Relaxed surfaces of NiPd2Te2 (Ibam)

Miller indices refer to the conventional cell with roughly a = 6.3 Å, b = 11.2 Å, c = 5.2 Å. A slab's termination, or an adsorbate's site, needn't be the most stable one. Unless it was free, the lattice is the bulk crystal's, which may come from another functional.

A (010) slab (4 Ni, 8 Pd and 8 Te atoms), relaxed in r2SCAN:
20
Lattice="5.1235 0 0 0 6.36 0 0 0 23.3154" pbc="T T F"
Te 0 1.462 7.106
Te 2.562 4.898 7.106
Pd 2.562 2.358 7.77
Pd 0 4.002 7.77
Ni 1.281 0 8.785
Ni 3.843 0 8.785
Pd 0 2.303 10.053
Pd 2.562 4.057 10.053
Te 2.562 1.39 10.465
Te 0 4.97 10.465
Te 0 1.79 12.851
Te 2.562 4.57 12.851
Pd 2.562 0.877 13.263
Pd 0 5.483 13.263
Ni 1.281 3.18 14.531
Ni 3.843 3.18 14.531
Pd 0 0.822 15.545
Pd 2.562 5.538 15.545
Te 2.562 1.718 16.21
Te 0 4.642 16.21

A (010) slab with O added as an adsorbate (8 Ni, 1 O, 16 Pd and 16 Te atoms), relaxed in r2SCAN with the first 20 atoms held:
41
Lattice="5.1235 6.36 0 -5.1235 6.36 0 0 0 23.3154" pbc="T T F"
Te 0 1.462 5.856
Te -2.562 4.898 5.856
Te 2.562 4.898 5.856
Te 0 7.822 5.856
Pd 0 4.002 6.52
Pd -2.562 8.717 6.52
Pd 2.562 8.717 6.52
Pd 0 10.362 6.52
Ni -3.843 6.36 7.535
Ni -1.281 6.36 7.535
Ni 1.281 6.36 7.535
Ni 3.843 6.36 7.535
Pd 0 2.303 8.803
Pd -2.562 4.057 8.803
Pd 2.562 4.057 8.803
Pd 0 8.663 8.803
Te 0 4.97 9.215
Te -2.562 7.749 9.215
Te 2.562 7.749 9.215
Te 0 11.33 9.215
Te 2.556 4.515 11.592
Te 0.007 8.145 11.582
Te -0.007 1.812 11.692
Te -2.547 4.582 11.66
Pd 2.539 7.201 11.92
Pd 0.023 5.484 12.023
Pd -2.534 7.25 12.025
Pd -0.021 11.834 12.052
Ni -1.277 9.508 13.279
Ni 1.243 9.533 13.266
Ni -1.229 3.192 13.356
Ni 1.233 3.315 13.438
Pd 2.728 5.563 14.172
Pd -0.048 0.856 14.349
Pd -2.884 5.649 14.293
Pd 0.014 7.159 14.313
Te 2.525 8.067 14.937
O -1.393 4.2 15.02
Te -2.582 8.118 14.968
Te -0.053 10.938 15.03
Te 0.447 4.819 15.374

A (010) slab with O added as an adsorbate (8 Ni, 1 O, 16 Pd and 16 Te atoms), relaxed in r2SCAN with the first 20 atoms held:
41
Lattice="5.1235 6.36 0 -5.1235 6.36 0 0 0 23.3154" pbc="T T F"
Te 0 1.462 5.856
Te -2.562 4.898 5.856
Te 2.562 4.898 5.856
Te 0 7.822 5.856
Pd 0 4.002 6.52
Pd -2.562 8.717 6.52
Pd 2.562 8.717 6.52
Pd 0 10.362 6.52
Ni -3.843 6.36 7.535
Ni -1.281 6.36 7.535
Ni 1.281 6.36 7.535
Ni 3.843 6.36 7.535
Pd 0 2.303 8.803
Pd -2.562 4.057 8.803
Pd 2.562 4.057 8.803
Pd 0 8.663 8.803
Te 0 4.97 9.215
Te -2.562 7.749 9.215
Te 2.562 7.749 9.215
Te 0 11.33 9.215
Te 0 1.815 11.637
Te -2.568 4.571 11.63
Te 2.568 4.571 11.63
Te 0 8.136 11.628
Pd 0 5.462 12.04
Pd 0 11.898 11.957
Pd -2.576 7.239 12.05
Pd 2.576 7.239 12.05
Ni -1.279 3.186 13.336
Ni 1.279 3.186 13.336
Ni -1.292 9.518 13.307
Ni 1.292 9.518 13.307
Pd -2.573 5.526 14.339
Pd 2.573 5.526 14.339
Pd 0 7.17 14.313
Pd 0 0.818 14.37
Te 0 10.99 14.913
Te 0 4.639 15.02
Te -2.545 8.077 15.008
Te 2.545 8.077 15.008
O 0 10.418 16.642

A (010) slab with O added as an adsorbate (8 Ni, 1 O, 16 Pd and 16 Te atoms), relaxed in r2SCAN with the first 20 atoms held:
41
Lattice="5.1235 6.36 0 -5.1235 6.36 0 0 0 23.3154" pbc="T T F"
Te 0 1.462 5.856
Te -2.562 4.898 5.856
Te 2.562 4.898 5.856
Te 0 7.822 5.856
Pd 0 4.002 6.52
Pd -2.562 8.717 6.52
Pd 2.562 8.717 6.52
Pd 0 10.362 6.52
Ni -3.843 6.36 7.535
Ni -1.281 6.36 7.535
Ni 1.281 6.36 7.535
Ni 3.843 6.36 7.535
Pd 0 2.303 8.803
Pd -2.562 4.057 8.803
Pd 2.562 4.057 8.803
Pd 0 8.663 8.803
Te 0 4.97 9.215
Te -2.562 7.749 9.215
Te 2.562 7.749 9.215
Te 0 11.33 9.215
Te 0.002 1.778 11.608
Te 2.571 4.63 11.551
Te 0.016 8.152 11.569
Te -2.577 4.57 11.732
Pd -0.003 5.498 12.005
Pd -2.564 7.262 12.023
Pd 2.553 7.254 12.062
Pd -0.004 11.874 12.113
Ni 1.358 3.217 13.208
Ni -1.207 9.617 13.175
Ni -1.197 3.143 13.329
Ni 1.301 9.513 13.402
Pd -2.058 5.517 14.306
Pd 2.853 5.54 14.326
Pd 0.283 7.136 14.294
Pd 0.048 1.009 14.353
Te -2.4 8.072 14.786
Te 0.291 4.588 15.017
Te 2.666 8.117 15.049
Te -0.126 10.535 15.237
O -4.12 5.745 15.378

A (010) slab with CO added as an adsorbate (1 C, 8 Ni, 1 O, 16 Pd and 16 Te atoms), relaxed in r2SCAN with the first 20 atoms held:
42
Lattice="5.1235 6.36 0 -5.1235 6.36 0 0 0 23.3154" pbc="T T F"
Te 0 1.462 5.856
Te -2.562 4.898 5.856
Te 2.562 4.898 5.856
Te 0 7.822 5.856
Pd 0 4.002 6.52
Pd -2.562 8.717 6.52
Pd 2.562 8.717 6.52
Pd 0 10.362 6.52
Ni -3.843 6.36 7.535
Ni -1.281 6.36 7.535
Ni 1.281 6.36 7.535
Ni 3.843 6.36 7.535
Pd 0 2.303 8.803
Pd -2.562 4.057 8.803
Pd 2.562 4.057 8.803
Pd 0 8.663 8.803
Te 0 4.97 9.215
Te -2.562 7.749 9.215
Te 2.562 7.749 9.215
Te 0 11.33 9.215
Te 0 8.129 11.541
Te -2.574 4.573 11.604
Te 2.574 4.573 11.604
Te 0 1.764 11.664
Pd 0 5.45 11.985
Pd -2.54 7.225 12.026
Pd 2.54 7.225 12.026
Pd 0 11.93 12.337
Ni -1.268 9.514 13.238
Ni 1.268 9.514 13.238
Ni -1.296 3.149 13.308
Ni 1.296 3.149 13.308
Pd -2.546 5.505 14.306
Pd 2.546 5.505 14.306
Pd 0 7.108 14.255
Pd 0 0.841 14.778
Te -2.426 8.073 14.947
Te 2.426 8.073 14.947
Te 0 4.58 14.989
Te 0 10.867 14.972
C 0 1.162 16.712
O 0 1.202 17.849

A (010) slab with CO added as an adsorbate (1 C, 8 Ni, 1 O, 16 Pd and 16 Te atoms), relaxed in r2SCAN with the first 20 atoms held:
42
Lattice="5.1235 6.36 0 -5.1235 6.36 0 0 0 23.3154" pbc="T T F"
Te 0 1.462 5.856
Te -2.562 4.898 5.856
Te 2.562 4.898 5.856
Te 0 7.822 5.856
Pd 0 4.002 6.52
Pd -2.562 8.717 6.52
Pd 2.562 8.717 6.52
Pd 0 10.362 6.52
Ni -3.843 6.36 7.535
Ni -1.281 6.36 7.535
Ni 1.281 6.36 7.535
Ni 3.843 6.36 7.535
Pd 0 2.303 8.803
Pd -2.562 4.057 8.803
Pd 2.562 4.057 8.803
Pd 0 8.663 8.803
Te 0 4.97 9.215
Te -2.562 7.749 9.215
Te 2.562 7.749 9.215
Te 0 11.33 9.215
Te 0 1.788 11.61
Te -2.562 4.57 11.609
Te 2.562 4.57 11.609
Te 0 8.148 11.606
Pd 0 5.479 12.018
Pd -2.562 7.238 12.02
Pd 2.561 7.239 12.02
Pd 0 11.84 12.023
Ni -1.282 3.179 13.29
Ni 1.282 3.179 13.29
Ni -1.281 9.538 13.287
Ni 1.281 9.539 13.287
Pd 0.001 0.824 14.311
Pd -2.564 5.536 14.307
Pd 2.564 5.536 14.307
Pd 0 7.18 14.304
Te 0 4.639 14.969
Te -2.557 8.078 14.968
Te 2.557 8.078 14.968
Te 0 10.998 14.966
C -0.027 1.074 18.001
O 0.036 2.139 18.366

A (010) slab (8 Ni, 16 Pd and 16 Te atoms), relaxed in r2SCAN with the first 20 atoms held:
40
Lattice="5.1235 6.36 0 -5.1235 6.36 0 0 0 23.3154" pbc="T T F"
Te 0 1.462 5.856
Te -2.562 4.898 5.856
Te 2.562 4.898 5.856
Te 0 7.822 5.856
Pd 0 4.002 6.52
Pd -2.562 8.717 6.52
Pd 2.562 8.717 6.52
Pd 0 10.362 6.52
Ni -3.843 6.36 7.535
Ni -1.281 6.36 7.535
Ni 1.281 6.36 7.535
Ni 3.843 6.36 7.535
Pd 0 2.303 8.803
Pd -2.562 4.057 8.803
Pd 2.562 4.057 8.803
Pd 0 8.663 8.803
Te 0 4.97 9.215
Te -2.562 7.749 9.215
Te 2.562 7.749 9.215
Te 0 11.33 9.215
Te 0 1.792 11.606
Te -2.563 4.57 11.608
Te 2.563 4.57 11.608
Te 0 8.148 11.607
Pd 0 5.477 12.016
Pd -2.562 7.239 12.016
Pd 2.562 7.239 12.016
Pd 0 11.845 12.013
Ni -1.281 3.18 13.289
Ni 1.281 3.18 13.289
Ni -1.281 9.54 13.285
Ni 1.281 9.54 13.285
Pd 0 0.83 14.294
Pd -2.562 5.538 14.301
Pd 2.562 5.538 14.301
Pd 0 7.181 14.3
Te 0 4.641 14.968
Te -2.56 8.079 14.968
Te 2.56 8.079 14.968
Te 0 11.009 14.961
